Relaxed point defects in Ti5Si (R32)

Each is one defect in a periodic cell, named by the atoms that it adds and removes. Nearby atoms may have rearranged, and its site needn't be the most stable one. Unless it was free, the lattice is the bulk crystal's, which may come from another functional.

One Ti vacancy (Si8Ti39, net moment 3.3 μB), relaxed in r2SCAN:
47
Lattice="5.0331 8.7175 0 0 -17.4351 0 0 -29.0585 -8.8439" pbc="T T T"
Ti 1.039 -39.52 -8.823
Ti 0.544 -33.376 -8.833
Ti 1.09 -30.626 -8.82
Ti 3.565 -22.923 -8.818
Ti 3.566 -31.553 -8.743
Ti 2.589 -33.425 -6.884
Ti 4.912 -29.122 -6.926
Ti 2.602 -24.713 -6.896
Ti 4.951 -20.337 -6.771
Si 0.02 -26.201 -6.662
Si 5.001 -26.211 -6.694
Si 2.484 -30.472 -6.557
Si 2.51 -21.774 -6.6
Ti 0.066 -31.914 -6.434
Ti 2.457 -27.619 -6.404
Ti 0.05 -23.253 -6.429
Ti 2.465 -18.912 -6.427
Ti 3.503 -25.893 -4.475
Ti 1.001 -24.985 -4.455
Ti 0.509 -18.901 -4.455
Ti 0.997 -16.274 -4.508
Ti 0.509 -27.592 -4.389
Ti 3.059 -23.247 -4.422
Ti 1.001 -21.509 -4.389
Ti 3.503 -20.601 -4.369
Ti 3.514 -17.18 -4.436
Ti 3.058 -14.529 -4.422
Ti 3.514 -11.879 -4.408
Ti 0.997 -12.784 -4.336
Ti 0.05 -23.241 -2.415
Ti 2.457 -18.875 -2.44
Ti 0.066 -14.58 -2.41
Ti 2.465 -10.147 -2.417
Si 2.484 -16.022 -2.287
Si 0.02 -20.292 -2.182
Si 2.51 -7.285 -2.244
Ti 4.951 -8.722 -2.073
Si 5.001 -2.848 -2.15
Ti 2.589 -13.068 -1.96
Ti 2.602 -4.345 -1.948
Ti 4.912 0.064 -1.918
Ti 3.566 2.495 -0.101
Ti 0.544 -13.118 -0.011
Ti 3.055 -8.718 0
Ti 1.039 -6.973 -0.021
Ti 3.565 -6.135 -0.026
Ti 1.09 1.567 -0.024
